Relaxed point defects in HfSeO (P213)

Each is one defect in a periodic cell, named by the atoms that it adds and removes. Nearby atoms may have rearranged, and its site needn't be the most stable one. Unless it was free, the lattice is the bulk crystal's, which may come from another functional.

As in place of one Se atom (AsHf16O16Se15, charge +1), loosely relaxed in r2SCAN:
48
Lattice="5.806 -5.806 -5.806 5.806 5.806 -5.806 5.806 -5.806 5.806" pbc="T T T"
O 12.475 -0.959 -9.594
O 9.569 -2.025 -7.885
Se 12.433 -1.95 -6.775
O 7.825 0.861 -6.728
Hf 14.677 -3.282 -6.447
Hf 9.148 -3.35 -6.316
Hf 9.154 2.425 -6.234
Hf 6.425 -5.575 -5.439
Hf 12.012 -5.366 -5.371
Hf 6.266 0.412 -5.401
O 10.698 -3.77 -4.954
Se 9.638 -0.906 -4.9
O 5.879 -3.824 -4.552
As 7.776 -3.778 -3.898
Se 13.65 -3.827 -3.934
Se 7.773 1.963 -3.864
O 12.473 -6.664 -3.8
O 6.697 -0.851 -3.779
Hf 11.16 -2.443 -3.397
Hf 5.314 3.3 -3.399
Hf 11.148 -8.23 -3.344
Hf 5.427 -2.388 -3.152
Hf 14.073 -6.254 -2.5
Hf 8.198 -6.211 -2.487
Hf 8.275 -0.458 -2.49
O 9.51 -7.785 -2.096
O 9.566 -2.059 -2.092
Se 10.644 -4.878 -2.05
O 3.747 -2.047 -1.985
Se 4.866 0.893 -2.017
Se 4.896 -4.876 -1.933
Se 12.542 -7.766 -0.976
Se 12.532 -2.053 -1.016
O 2.062 0.83 -0.964
Se 6.759 -1.953 -0.885
O 7.73 0.862 -0.937
O 7.856 -4.956 -0.845
Hf 9.164 -3.366 -0.471
Hf 6.247 -5.313 0.457
O 10.736 -3.827 0.819
Se 9.698 -6.921 0.889
O 4.936 -3.752 0.91
Se 3.796 -0.934 0.902
Se 9.675 -0.902 0.887
O 6.665 -6.658 2.004
Se 7.8 -3.822 1.954
Hf 8.273 -6.29 3.281
Se 4.854 -4.799 3.968

As in place of one Se atom (AsHf16O16Se15, charge +3), loosely relaxed in r2SCAN:
48
Lattice="5.806 -5.806 -5.806 5.806 5.806 -5.806 5.806 -5.806 5.806" pbc="T T T"
Hf 11.24 -2.365 -9.176
Hf 8.331 -0.424 -8.23
O 9.629 -2.036 -7.892
Se 12.537 -1.965 -6.72
O 13.632 -4.917 -6.598
Se 6.734 -1.981 -6.572
O 7.877 0.863 -6.638
Hf 9.342 -3.493 -6.463
Hf 15.013 -3.403 -6.166
Hf 6.247 -5.421 -5.457
Hf 12.077 -5.401 -5.261
Hf 6.253 0.581 -5.327
Se 15.461 -6.693 -4.885
O 5.096 -3.767 -4.874
O 10.766 -3.8 -4.938
O 4.936 2.102 -4.901
Se 9.666 -6.754 -4.826
Se 9.384 -1.128 -4.793
As 7.728 -2.887 -4.479
O 6.773 -6.463 -3.77
Se 13.616 -3.838 -3.791
O 12.353 -0.854 -3.839
Se 7.821 2.068 -3.81
O 6.555 -0.643 -3.702
O 12.503 -6.758 -3.616
Hf 11.165 -2.496 -3.329
Hf 5.258 -2.302 -3.277
Hf 8.378 -6.394 -2.397
Hf 8.175 -0.384 -2.367
O 9.489 -2.091 -2.079
O 9.663 -7.924 -1.964
Se 10.707 -4.899 -1.967
Se 4.915 -4.842 -1.972
O 3.692 -2.001 -1.99
Se 4.954 0.833 -2.012
Se 10.656 0.862 -1.965
O 7.89 -4.891 -1.021
Se 6.703 -1.983 -0.887
Se 12.49 -1.998 -0.933
O 2.049 0.818 -0.898
Hf 9.187 -3.327 -0.454
Hf 3.357 -3.357 -0.431
Hf 6.387 -5.312 0.345
Se 9.57 -6.719 0.906
O 4.928 -3.904 0.879
Se 7.803 -3.833 1.964
Hf 5.355 -2.579 2.43
Hf 8.176 -6.278 3.298

As in place of one Se atom (AsHf16O16Se15, atomic moments summing to 0.7 μB), loosely relaxed in r2SCAN:
48
Lattice="5.806 -5.806 -5.806 5.806 5.806 -5.806 5.806 -5.806 5.806" pbc="T T T"
O 12.467 -0.881 -9.599
O 9.571 -2.03 -7.847
Se 12.536 -1.971 -6.747
O 7.837 0.872 -6.692
Hf 9.16 -3.361 -6.246
Hf 6.261 -5.398 -5.385
Hf 12.075 -5.351 -5.37
Hf 6.256 0.454 -5.368
O 4.992 -3.79 -4.933
O 10.764 -3.768 -4.946
Se 9.628 -0.942 -4.878
Se 13.604 -3.83 -3.85
Se 7.787 1.982 -3.853
O 12.477 -6.672 -3.779
As 7.809 -3.776 -3.815
O 12.479 -0.87 -3.781
O 6.657 -0.831 -3.773
Hf 11.169 -2.455 -3.361
Hf 5.375 -2.445 -3.339
Hf 5.349 3.34 -3.343
Hf 8.242 -6.257 -2.48
Hf 14.066 -6.258 -2.466
Hf 8.252 -0.44 -2.472
O 9.553 -2.056 -2.059
O 9.581 -7.851 -2.039
Se 4.885 -4.884 -1.966
Se 10.662 -4.874 -1.999
O 3.764 -2.037 -2.027
Se 4.875 0.916 -1.968
Se 10.686 0.91 -1.973
Se 12.535 -7.767 -0.936
O 7.845 -4.946 -0.868
Se 6.735 -1.962 -0.931
Se 12.527 -1.979 -0.947
O 2.031 0.858 -0.874
O 7.851 0.875 -0.88
Hf 9.183 -9.159 -0.444
Hf 3.361 -3.358 -0.449
Hf 9.156 -3.362 -0.447
Hf 6.264 -5.359 0.438
Se 9.639 -6.753 0.923
O 4.945 -3.778 0.868
O 10.745 -3.777 0.862
Se 3.835 -0.943 0.925
Se 9.633 -0.946 0.919
Se 7.784 -3.83 1.964
Hf 5.356 -2.457 2.457
Hf 8.265 -6.259 3.339

As in place of one Se atom (AsHf16O16Se15, charge +2, atomic moments summing to 0.6 μB), loosely relaxed in r2SCAN:
48
Lattice="5.806 -5.806 -5.806 5.806 5.806 -5.806 5.806 -5.806 5.806" pbc="T T T"
O 12.507 -0.917 -9.588
O 9.597 -2.016 -7.923
Se 12.445 -1.958 -6.78
O 7.823 0.866 -6.728
Hf 9.197 -3.345 -6.403
Hf 14.678 -3.313 -6.418
Hf 9.144 2.426 -6.224
Hf 6.409 -5.578 -5.451
Hf 12.001 -5.37 -5.353
Hf 6.27 0.418 -5.4
O 10.667 -3.778 -4.964
Se 9.59 -0.959 -4.902
O 5.886 -3.818 -4.527
Se 13.642 -3.827 -3.925
Se 7.783 1.967 -3.855
O 12.482 -6.679 -3.792
As 7.699 -3.68 -3.828
O 6.675 -0.83 -3.766
O 12.455 -0.848 -3.815
Hf 11.162 -2.448 -3.402
Hf 5.35 3.314 -3.421
Hf 5.374 -2.337 -3.137
Hf 8.26 -6.299 -2.471
Hf 14.078 -6.244 -2.507
Hf 8.257 -0.456 -2.472
O 9.547 -7.832 -2.075
Se 10.645 -4.881 -2.064
O 9.548 -2.072 -2.107
O 3.715 -2.025 -1.969
Se 4.876 0.893 -2.036
Se 4.888 -4.863 -1.935
Se 12.572 -7.782 -0.965
Se 12.517 -2.038 -1.013
O 7.859 -4.941 -0.912
Se 6.742 -1.954 -0.87
O 2.079 0.854 -0.923
O 7.719 0.854 -0.922
Hf 9.177 -3.365 -0.471
Hf 6.265 -5.317 0.43
O 10.748 -3.819 0.811
Se 9.683 -6.907 0.879
O 4.934 -3.787 0.912
Se 3.801 -0.945 0.921
Se 9.686 -0.89 0.88
Se 7.813 -3.833 1.936
Hf 5.366 -2.461 2.457
Hf 8.252 -6.271 3.28
Se 4.855 -4.819 3.974
